Relaxed structures from a DFT study of an adlayer of atomic Ti on Si/Ti-terminated C54-TiSi2(131) (axes a < b < c)

They can include metastable forms and reference structures, such as a clean host or a free molecule. Learned potentials proposed many of the starting structures, and made any amorphous part.

A slab (Si48Ti38), relaxed in rev-vdW-DF2 with the first 36 atoms held:
86
Lattice="11.2998 0 0 -0.3276 9.7828 0 0 0 25" pbc="T T F"
Ti 2.534 0.134 6.02
Si -0.004 1.211 6
Si 8.731 2.317 6.04
Ti 6.192 3.394 6.02
Si 3.653 4.472 6
Si 1.088 5.578 6.04
Ti 9.849 6.655 6.02
Si 7.311 7.733 6
Si 4.746 8.839 6.04
Si 6.667 0.95 6.575
Si 4.103 2.057 6.615
Ti 1.564 3.134 6.596
Si 10.325 4.211 6.575
Si 7.76 5.317 6.615
Ti 5.221 6.395 6.596
Si 2.682 7.472 6.575
Si 0.117 8.578 6.615
Ti 8.879 9.656 6.596
Si 4.083 0.167 8.302
Si 1.518 1.274 8.342
Ti 10.279 2.351 8.322
Si 7.74 3.428 8.302
Si 5.175 4.535 8.342
Ti 2.636 5.612 8.322
Si 0.098 6.689 8.302
Si 8.832 7.796 8.342
Ti 6.294 8.873 8.322
Si 8.189 1.013 8.918
Ti 5.651 2.09 8.898
Si 3.112 3.168 8.878
Si 0.547 4.274 8.918
Ti 9.308 5.351 8.898
Si 6.769 6.428 8.878
Si 4.204 7.535 8.918
Ti 1.666 8.612 8.898
Si 10.427 9.69 8.878
Si 5.582 0.206 10.643
Ti 3.045 1.303 10.605
Si 0.488 2.417 10.616
Ti 6.736 4.553 10.604
Si 4.16 5.654 10.557
Si 7.787 8.934 10.625
Si 9.264 3.506 10.681
Si 1.586 6.767 10.655
Ti 10.362 7.839 10.655
Si 7.214 2.087 11.178
Si 4.587 3.273 11.219
Si 3.199 8.652 11.22
Si 0.627 9.764 11.244
Ti 9.722 1.068 11.264
Ti 2.076 4.342 11.263
Si 10.86 5.398 11.259
Si 8.233 6.567 11.31
Ti 5.712 7.588 11.392
Si 4.602 1.247 12.643
Si 2.051 2.34 12.74
Si 8.308 4.573 12.709
Si 5.624 5.444 12.677
Ti 3.147 6.658 12.844
Si 9.44 8.905 12.841
Si 0.661 7.812 12.859
Ti 7.031 0.235 13.007
Ti 10.751 3.531 13.039
Ti 2.426 0.01 13.521
Ti 6.21 3.135 13.462
Si 11.187 1.079 13.739
Si 8.726 2.022 13.679
Si 1.247 5.221 13.719
Ti 9.824 6.515 13.683
Si 7.218 7.534 13.697
Si 3.713 4.026 13.912
Si 4.414 8.662 13.995
Ti 5.065 6.251 14.897
Ti 4.408 1.402 15.081
Ti 1.503 2.797 15.088
Ti 1.968 7.405 15.053
Ti 8.584 9.339 15.136
Ti 8.334 4.164 15.151
Ti -0.208 8.802 15.208
Ti 7.167 1.665 15.636
Ti 11.031 4.946 15.678
Ti 10.108 2.251 15.879
Ti 8 6.719 15.93
Ti 6.164 8.732 15.876
Ti 5.441 3.834 15.996
Ti 2.717 5.075 15.969

A slab (Si48Ti38, net moment 0.6 μB), relaxed in rev-vdW-DF2 with the first 36 atoms held:
86
Lattice="11.2998 0 0 -0.3276 9.7828 0 0 0 25" pbc="T T F"
Ti 2.534 0.134 6.02
Si -0.004 1.211 6
Si 8.731 2.317 6.04
Ti 6.192 3.394 6.02
Si 3.653 4.472 6
Si 1.088 5.578 6.04
Ti 9.849 6.655 6.02
Si 7.311 7.733 6
Si 4.746 8.839 6.04
Si 6.667 0.95 6.575
Si 4.103 2.057 6.615
Ti 1.564 3.134 6.596
Si 10.325 4.211 6.575
Si 7.76 5.317 6.615
Ti 5.221 6.395 6.596
Si 2.682 7.472 6.575
Si 0.117 8.578 6.615
Ti 8.879 9.656 6.596
Si 4.083 0.167 8.302
Si 1.518 1.274 8.342
Ti 10.279 2.351 8.322
Si 7.74 3.428 8.302
Si 5.175 4.535 8.342
Ti 2.636 5.612 8.322
Si 0.098 6.689 8.302
Si 8.832 7.796 8.342
Ti 6.294 8.873 8.322
Si 8.189 1.013 8.918
Ti 5.651 2.09 8.898
Si 3.112 3.168 8.878
Si 0.547 4.274 8.918
Ti 9.308 5.351 8.898
Si 6.769 6.428 8.878
Si 4.204 7.535 8.918
Ti 1.666 8.612 8.898
Si 10.427 9.69 8.878
Si 5.552 0.21 10.631
Si 0.525 2.422 10.63
Si 9.239 3.48 10.643
Si 4.187 5.678 10.63
Si 1.601 6.743 10.644
Si 7.841 8.92 10.583
Ti 3.055 1.343 10.673
Ti 6.723 4.597 10.679
Ti 10.383 7.849 10.659
Si 7.111 2.098 11.092
Si 8.301 6.519 11.144
Si 0.977 0.004 11.174
Si 4.647 3.25 11.181
Si 10.816 5.362 11.171
Si 3.165 8.636 11.171
Ti 9.735 1.051 11.264
Ti 2.094 4.326 11.312
Ti 5.737 7.599 11.317
Ti 7.194 0.195 12.869
Si 4.596 1.475 12.95
Si 8.213 4.758 12.904
Si 0.577 7.959 12.887
Ti 10.805 3.519 13.045
Ti 3.207 6.775 12.998
Si 8.489 2.377 13.067
Si 2.037 2.498 13.149
Si 9.364 8.991 13.085
Si 5.707 5.766 13.153
Si 0.093 0.973 13.281
Si 3.835 4.199 13.28
Si 0.881 5.618 13.282
Si 7.453 7.476 13.259
Si 4.521 8.983 13.342
Ti 2.442 0.031 13.514
Ti 6.197 3.3 13.571
Ti 9.827 6.545 13.615
Ti 9.468 1.101 14.888
Ti 2.069 4.361 15.002
Ti 5.646 7.668 15.006
Ti 1.714 7.157 15.142
Ti 6.172 0.875 15.181
Ti 3.766 2.304 15.25
Ti 8.86 3.674 15.179
Ti 7.442 5.781 15.208
Ti -0.282 8.937 15.172
Ti 0.679 2.165 15.392
Ti 4.47 5.359 15.416
Ti 8.108 8.618 15.386
Ti 10.989 5.151 15.6
Ti 3.483 9.297 15.705

A slab (Si48Ti38, net moment 2.7 μB), relaxed in rev-vdW-DF2 with the first 36 atoms held:
86
Lattice="11.2998 0 0 -0.3276 9.7828 0 0 0 25" pbc="T T F"
Ti 2.534 0.134 6.02
Si -0.004 1.211 6
Si 8.731 2.317 6.04
Ti 6.192 3.394 6.02
Si 3.653 4.472 6
Si 1.088 5.578 6.04
Ti 9.849 6.655 6.02
Si 7.311 7.733 6
Si 4.746 8.839 6.04
Si 6.667 0.95 6.575
Si 4.103 2.057 6.615
Ti 1.564 3.134 6.596
Si 10.325 4.211 6.575
Si 7.76 5.317 6.615
Ti 5.221 6.395 6.596
Si 2.682 7.472 6.575
Si 0.117 8.578 6.615
Ti 8.879 9.656 6.596
Si 4.083 0.167 8.302
Si 1.518 1.274 8.342
Ti 10.279 2.351 8.322
Si 7.74 3.428 8.302
Si 5.175 4.535 8.342
Ti 2.636 5.612 8.322
Si 0.098 6.689 8.302
Si 8.832 7.796 8.342
Ti 6.294 8.873 8.322
Si 8.189 1.013 8.918
Ti 5.651 2.09 8.898
Si 3.112 3.168 8.878
Si 0.547 4.274 8.918
Ti 9.308 5.351 8.898
Si 6.769 6.428 8.878
Si 4.204 7.535 8.918
Ti 1.666 8.612 8.898
Si 10.427 9.69 8.878
Ti 3.053 1.321 10.634
Si 0.505 2.388 10.561
Si 9.235 3.506 10.637
Si 1.607 6.742 10.645
Ti 10.371 7.837 10.616
Si 7.824 8.926 10.611
Si 5.592 0.231 10.658
Ti 6.702 4.59 10.714
Si 4.168 5.681 10.661
Si 0.929 0.032 11.223
Si 7.197 2.125 11.199
Si 4.614 3.257 11.201
Ti 2.072 4.337 11.246
Si 10.865 5.374 11.162
Si 8.281 6.511 11.249
Si 3.181 8.633 11.165
Ti 9.713 1.09 11.29
Ti 5.741 7.577 11.354
Si 0.677 7.813 12.649
Si 2.03 2.402 12.823
Ti 10.822 3.409 12.822
Si 9.494 8.898 12.831
Si 4.53 1.429 12.893
Si 8.325 4.54 12.912
Ti 7.1 0.254 12.951
Si 5.689 5.672 13.104
Ti 3.087 6.773 13.083
Si 4.477 8.842 13.317
Ti 9.85 6.49 13.411
Ti 2.426 0.037 13.546
Ti 6.169 3.21 13.52
Si 7.54 7.556 13.452
Si 3.368 4.283 13.616
Si 8.793 2.091 13.693
Si 0.854 5.379 13.906
Si 11.173 0.807 13.986
Ti 5.628 7.51 15.009
Ti 1.07 2.95 15.092
Ti 9.783 4.311 15.099
Ti 0.519 7.79 15.098
Ti 8.463 9.527 15.054
Ti 5.523 0.594 15.188
Ti 3.546 2.296 15.214
Ti 7.579 5.614 15.235
Ti 5.03 4.81 15.442
Ti 3.178 8.376 15.537
Ti 7.448 2.657 15.75
Ti 2.511 5.638 15.796
Ti 10.093 1.891 16.018
Ti 1.486 0.52 16.123

A slab (Si48Ti42), relaxed in rev-vdW-DF2 with the first 36 atoms held:
90
Lattice="11.2998 0 0 -0.3276 9.7828 0 0 0 25" pbc="T T F"
Ti 2.534 0.134 6.02
Si -0.004 1.211 6
Si 8.731 2.317 6.04
Ti 6.192 3.394 6.02
Si 3.653 4.472 6
Si 1.088 5.578 6.04
Ti 9.849 6.655 6.02
Si 7.311 7.733 6
Si 4.746 8.839 6.04
Si 6.667 0.95 6.575
Si 4.103 2.057 6.615
Ti 1.564 3.134 6.596
Si 10.325 4.211 6.575
Si 7.76 5.317 6.615
Ti 5.221 6.395 6.596
Si 2.682 7.472 6.575
Si 0.117 8.578 6.615
Ti 8.879 9.656 6.596
Si 4.083 0.167 8.302
Si 1.518 1.274 8.342
Ti 10.279 2.351 8.322
Si 7.74 3.428 8.302
Si 5.175 4.535 8.342
Ti 2.636 5.612 8.322
Si 0.098 6.689 8.302
Si 8.832 7.796 8.342
Ti 6.294 8.873 8.322
Si 8.189 1.013 8.918
Ti 5.651 2.09 8.898
Si 3.112 3.168 8.878
Si 0.547 4.274 8.918
Ti 9.308 5.351 8.898
Si 6.769 6.428 8.878
Si 4.204 7.535 8.918
Ti 1.666 8.612 8.898
Si 10.427 9.69 8.878
Si 0.527 2.421 10.61
Si 4.184 5.682 10.61
Si 7.842 8.943 10.61
Si 5.574 0.225 10.651
Ti 3.063 1.331 10.67
Si 9.231 3.486 10.651
Ti 6.721 4.592 10.67
Si 1.589 6.747 10.651
Ti 10.378 7.853 10.67
Si 4.642 3.252 11.145
Si 8.299 6.513 11.145
Si 0.656 9.774 11.145
Si 7.147 2.104 11.167
Si 10.804 5.365 11.168
Si 3.162 8.626 11.167
Ti 9.733 1.075 11.297
Ti 2.091 4.336 11.297
Ti 5.748 7.597 11.297
Si 4.556 1.443 12.901
Si 8.213 4.704 12.901
Si 0.571 7.965 12.901
Ti 7.141 0.224 12.978
Ti 10.798 3.485 12.979
Ti 3.156 6.746 12.979
Si 2.062 2.521 13.096
Si 5.719 5.782 13.096
Si 9.377 9.043 13.096
Si 0.187 0.987 13.221
Si 3.844 4.247 13.222
Si 7.502 7.508 13.221
Si 8.495 2.325 13.274
Si 0.853 5.586 13.274
Si 4.51 8.847 13.273
Ti 2.517 0.006 13.619
Ti 6.174 3.267 13.62
Ti 9.832 6.528 13.619
Ti 9.777 1.222 15.02
Ti 2.134 4.484 15.021
Ti 5.791 7.744 15.019
Ti 3.678 2.512 15.215
Ti 7.335 5.773 15.215
Ti 10.993 9.034 15.214
Ti 5.245 0.584 15.27
Ti 8.902 3.845 15.27
Ti 1.259 7.106 15.27
Ti 0.976 1.977 15.404
Ti 4.634 5.237 15.404
Ti 8.29 8.498 15.404
Ti 7.532 1.465 15.732
Ti -0.11 4.726 15.732
Ti 3.547 7.987 15.731
Ti 2.517 0.137 16.436
Ti 6.174 3.397 16.437
Ti 9.83 6.656 16.436

A slab (Si48Ti42, net moment 3.2 μB), relaxed in rev-vdW-DF2 with the first 36 atoms held:
90
Lattice="11.2998 0 0 -0.3276 9.7828 0 0 0 25" pbc="T T F"
Ti 2.534 0.134 6.02
Si -0.004 1.211 6
Si 8.731 2.317 6.04
Ti 6.192 3.394 6.02
Si 3.653 4.472 6
Si 1.088 5.578 6.04
Ti 9.849 6.655 6.02
Si 7.311 7.733 6
Si 4.746 8.839 6.04
Si 6.667 0.95 6.575
Si 4.103 2.057 6.615
Ti 1.564 3.134 6.596
Si 10.325 4.211 6.575
Si 7.76 5.317 6.615
Ti 5.221 6.395 6.596
Si 2.682 7.472 6.575
Si 0.117 8.578 6.615
Ti 8.879 9.656 6.596
Si 4.083 0.167 8.302
Si 1.518 1.274 8.342
Ti 10.279 2.351 8.322
Si 7.74 3.428 8.302
Si 5.175 4.535 8.342
Ti 2.636 5.612 8.322
Si 0.098 6.689 8.302
Si 8.832 7.796 8.342
Ti 6.294 8.873 8.322
Si 8.189 1.013 8.918
Ti 5.651 2.09 8.898
Si 3.112 3.168 8.878
Si 0.547 4.274 8.918
Ti 9.308 5.351 8.898
Si 6.769 6.428 8.878
Si 4.204 7.535 8.918
Ti 1.666 8.612 8.898
Si 10.427 9.69 8.878
Si 0.511 2.411 10.599
Si 4.168 5.672 10.599
Si 7.826 8.933 10.599
Si 5.577 0.248 10.662
Ti 3.061 1.321 10.662
Si 9.234 3.509 10.662
Ti 6.719 4.581 10.662
Si 1.592 6.77 10.662
Ti 10.376 7.842 10.662
Ti 9.722 1.075 11.232
Si 7.197 2.132 11.225
Si 4.632 3.252 11.198
Ti 2.08 4.336 11.232
Si 10.854 5.393 11.225
Si 8.289 6.513 11.198
Ti 5.737 7.597 11.232
Si 3.212 8.654 11.225
Si 0.647 9.774 11.198
Ti 7.044 0.201 12.926
Si 4.623 1.371 12.859
Si 2.074 2.433 12.873
Ti 10.702 3.462 12.926
Si 8.28 4.632 12.859
Si 5.732 5.694 12.873
Ti 3.059 6.723 12.926
Si 0.638 7.893 12.859
Si 9.389 8.955 12.873
Si 11.229 1.049 13.4
Si 3.586 4.31 13.4
Si 7.244 7.571 13.4
Si 8.71 1.917 13.6
Si 1.067 5.178 13.6
Si 4.724 8.438 13.6
Ti 2.564 0.017 13.651
Ti 6.221 3.278 13.651
Ti 9.879 6.539 13.651
Ti 5.102 0.57 15.249
Ti 1.081 2.473 15.204
Ti 3.761 2.622 15.181
Ti 8.76 3.831 15.249
Ti 4.738 5.734 15.204
Ti 7.418 5.883 15.181
Ti 1.117 7.092 15.249
Ti 8.396 8.995 15.204
Ti -0.224 9.144 15.181
Ti 7.425 1.59 15.762
Ti 11.082 4.851 15.762
Ti 3.44 8.112 15.762
Ti 10.094 1.552 15.944
Ti 2.452 4.813 15.944
Ti 6.109 8.074 15.944
Ti 2.372 0.515 16.487
Ti 6.029 3.776 16.487
Ti 9.687 7.037 16.487

A slab (Si48Ti42, net moment 3.2 μB), relaxed in rev-vdW-DF2 with the first 36 atoms held:
90
Lattice="11.2998 0 0 -0.3276 9.7828 0 0 0 25" pbc="T T F"
Ti 2.534 0.134 6.02
Si -0.004 1.211 6
Si 8.731 2.317 6.04
Ti 6.192 3.394 6.02
Si 3.653 4.472 6
Si 1.088 5.578 6.04
Ti 9.849 6.655 6.02
Si 7.311 7.733 6
Si 4.746 8.839 6.04
Si 6.667 0.95 6.575
Si 4.103 2.057 6.615
Ti 1.564 3.134 6.596
Si 10.325 4.211 6.575
Si 7.76 5.317 6.615
Ti 5.221 6.395 6.596
Si 2.682 7.472 6.575
Si 0.117 8.578 6.615
Ti 8.879 9.656 6.596
Si 4.083 0.167 8.302
Si 1.518 1.274 8.342
Ti 10.279 2.351 8.322
Si 7.74 3.428 8.302
Si 5.175 4.535 8.342
Ti 2.636 5.612 8.322
Si 0.098 6.689 8.302
Si 8.832 7.796 8.342
Ti 6.294 8.873 8.322
Si 8.189 1.013 8.918
Ti 5.651 2.09 8.898
Si 3.112 3.168 8.878
Si 0.547 4.274 8.918
Ti 9.308 5.351 8.898
Si 6.769 6.428 8.878
Si 4.204 7.535 8.918
Ti 1.666 8.612 8.898
Si 10.427 9.69 8.878
Si 0.511 2.411 10.599
Si 4.168 5.672 10.599
Si 7.826 8.933 10.599
Si 5.577 0.248 10.663
Ti 3.061 1.321 10.663
Si 9.234 3.509 10.663
Ti 6.718 4.582 10.663
Si 1.592 6.77 10.662
Ti 10.376 7.842 10.663
Ti 9.722 1.075 11.232
Si 7.197 2.132 11.225
Si 4.632 3.252 11.198
Ti 2.08 4.335 11.232
Si 10.854 5.393 11.225
Si 8.289 6.513 11.198
Ti 5.737 7.596 11.232
Si 3.212 8.654 11.225
Si 0.647 9.774 11.198
Ti 7.044 0.201 12.926
Si 4.623 1.371 12.859
Si 2.074 2.433 12.873
Ti 10.701 3.462 12.926
Si 8.28 4.633 12.859
Si 5.732 5.694 12.873
Ti 3.059 6.723 12.926
Si 0.638 7.893 12.859
Si 9.389 8.955 12.873
Si 11.228 1.049 13.4
Si 3.586 4.31 13.4
Si 7.243 7.571 13.4
Si 8.709 1.917 13.6
Si 1.067 5.178 13.599
Si 4.724 8.439 13.599
Ti 2.564 0.017 13.651
Ti 6.221 3.278 13.651
Ti 9.879 6.539 13.652
Ti 5.101 0.57 15.249
Ti 1.079 2.472 15.205
Ti 3.76 2.621 15.18
Ti 8.759 3.831 15.249
Ti 4.738 5.732 15.205
Ti 7.419 5.883 15.18
Ti 1.116 7.092 15.249
Ti 8.394 8.994 15.205
Ti -0.225 9.143 15.18
Ti 7.426 1.588 15.763
Ti 11.083 4.85 15.763
Ti 3.441 8.109 15.762
Ti 10.093 1.552 15.946
Ti 2.451 4.812 15.946
Ti 6.108 8.074 15.945
Ti 2.372 0.513 16.486
Ti 6.03 3.776 16.487
Ti 9.687 7.037 16.488

A slab (Si48Ti42), relaxed in rev-vdW-DF2 with the first 36 atoms held:
90
Lattice="11.2998 0 0 -0.3276 9.7828 0 0 0 25" pbc="T T F"
Ti 2.534 0.134 6.02
Si -0.004 1.211 6
Si 8.731 2.317 6.04
Ti 6.192 3.394 6.02
Si 3.653 4.472 6
Si 1.088 5.578 6.04
Ti 9.849 6.655 6.02
Si 7.311 7.733 6
Si 4.746 8.839 6.04
Si 6.667 0.95 6.575
Si 4.103 2.057 6.615
Ti 1.564 3.134 6.596
Si 10.325 4.211 6.575
Si 7.76 5.317 6.615
Ti 5.221 6.395 6.596
Si 2.682 7.472 6.575
Si 0.117 8.578 6.615
Ti 8.879 9.656 6.596
Si 4.083 0.167 8.302
Si 1.518 1.274 8.342
Ti 10.279 2.351 8.322
Si 7.74 3.428 8.302
Si 5.175 4.535 8.342
Ti 2.636 5.612 8.322
Si 0.098 6.689 8.302
Si 8.832 7.796 8.342
Ti 6.294 8.873 8.322
Si 8.189 1.013 8.918
Ti 5.651 2.09 8.898
Si 3.112 3.168 8.878
Si 0.547 4.274 8.918
Ti 9.308 5.351 8.898
Si 6.769 6.428 8.878
Si 4.204 7.535 8.918
Ti 1.666 8.612 8.898
Si 10.427 9.69 8.878
Ti 3.061 1.31 10.649
Si 0.519 2.372 10.57
Ti 6.718 4.571 10.649
Si 4.176 5.633 10.57
Ti 10.376 7.832 10.649
Si 7.833 8.894 10.57
Si 5.577 0.262 10.674
Si 9.235 3.524 10.674
Si 1.592 6.784 10.674
Si 7.203 2.139 11.205
Si 10.86 5.4 11.205
Si 3.218 8.661 11.205
Ti 9.707 1.075 11.267
Si 4.629 3.232 11.263
Ti 2.065 4.336 11.267
Si 8.286 6.493 11.263
Ti 5.722 7.597 11.268
Si 0.644 9.754 11.263
Ti 7.121 0.16 12.836
Si 2.067 2.381 12.822
Ti 10.778 3.421 12.835
Si 5.725 5.641 12.823
Ti 3.136 6.682 12.836
Si 9.381 8.903 12.823
Si 4.687 1.286 12.947
Si 8.345 4.547 12.947
Si 0.702 7.808 12.947
Ti 2.49 0.048 13.605
Si 11.168 1.001 13.561
Ti 6.148 3.309 13.605
Si 3.526 4.262 13.561
Ti 9.805 6.57 13.605
Si 7.183 7.524 13.563
Si 8.567 2.129 13.902
Si 0.925 5.39 13.902
Si 4.582 8.652 13.903
Ti 1.042 2.909 15.084
Ti 4.699 6.169 15.084
Ti 8.357 9.431 15.085
Ti 6.208 1.113 15.217
Ti 3.605 2.285 15.199
Ti 9.867 4.373 15.216
Ti 7.263 5.544 15.2
Ti 2.224 7.634 15.218
Ti 10.92 8.806 15.2
Ti 10.208 1.718 15.92
Ti 2.565 4.978 15.919
Ti 6.222 8.239 15.921
Ti 1.842 0.35 16.355
Ti 7.855 3.156 16.353
Ti 5.499 3.611 16.355
Ti 0.211 6.418 16.353
Ti 9.157 6.87 16.355
Ti 3.869 9.681 16.353

A slab (Si48Ti43, net moment 0.4 μB), relaxed in rev-vdW-DF2 with the first 36 atoms held:
91
Lattice="11.2998 0 0 -0.3276 9.7828 0 0 0 25" pbc="T T F"
Ti 2.534 0.134 6.02
Si -0.004 1.211 6
Si 8.731 2.317 6.04
Ti 6.192 3.394 6.02
Si 3.653 4.472 6
Si 1.088 5.578 6.04
Ti 9.849 6.655 6.02
Si 7.311 7.733 6
Si 4.746 8.839 6.04
Si 6.667 0.95 6.575
Si 4.103 2.057 6.615
Ti 1.564 3.134 6.596
Si 10.325 4.211 6.575
Si 7.76 5.317 6.615
Ti 5.221 6.395 6.596
Si 2.682 7.472 6.575
Si 0.117 8.578 6.615
Ti 8.879 9.656 6.596
Si 4.083 0.167 8.302
Si 1.518 1.274 8.342
Ti 10.279 2.351 8.322
Si 7.74 3.428 8.302
Si 5.175 4.535 8.342
Ti 2.636 5.612 8.322
Si 0.098 6.689 8.302
Si 8.832 7.796 8.342
Ti 6.294 8.873 8.322
Si 8.189 1.013 8.918
Ti 5.651 2.09 8.898
Si 3.112 3.168 8.878
Si 0.547 4.274 8.918
Ti 9.308 5.351 8.898
Si 6.769 6.428 8.878
Si 4.204 7.535 8.918
Ti 1.666 8.612 8.898
Si 10.427 9.69 8.878
Ti 3.083 1.293 10.614
Si 0.498 2.39 10.56
Ti 10.377 7.826 10.587
Si 7.801 8.947 10.585
Si 5.605 0.246 10.678
Si 9.24 3.526 10.675
Ti 6.706 4.589 10.673
Si 4.12 5.681 10.692
Si 1.613 6.734 10.659
Si 0.936 0.025 11.247
Ti 9.731 1.097 11.243
Si 7.218 2.149 11.242
Ti 2.047 4.301 11.173
Si 10.883 5.396 11.229
Si 8.279 6.508 11.22
Si 3.237 8.593 11.249
Si 4.575 3.312 11.294
Ti 5.738 7.592 11.251
Si 4.673 1.34 12.732
Si 2.099 2.327 12.669
Si 0.641 7.816 12.652
Si 9.333 8.894 12.669
Ti 10.788 3.452 12.873
Si 8.307 4.609 12.904
Si 5.708 5.66 12.866
Ti 7.083 0.292 13.003
Ti 2.992 6.652 13.202
Ti 9.79 6.559 13.474
Si 7.185 7.635 13.543
Ti 2.24 9.737 13.481
Si 8.942 1.869 13.737
Ti 6.269 3.259 13.653
Si 0.042 0.783 13.832
Si 4.675 8.664 13.785
Si 3.78 3.879 14.528
Si 0.306 5.308 14.684
Ti 1.36 2.98 14.846
Ti 0.65 7.859 15.147
Ti 9.008 8.98 15.108
Ti 4.922 6.14 15.191
Ti 4.587 1.288 15.253
Ti 9.302 4.021 15.251
Ti 7.436 5.869 15.271
Ti 7.454 1.452 15.732
Ti 3.219 8.384 15.827
Ti 6.272 8.649 15.849
Ti 1.632 0.674 15.987
Ti 10.323 1.615 16.099
Ti 2.416 5.546 16.099
Ti 5.667 3.709 16.315
Ti 9.872 6.602 16.364
Ti 3.021 3.03 16.903
Ti 0.228 4.109 16.999
Ti 10.845 8.956 17.352
Ti 8.374 9.179 17.555
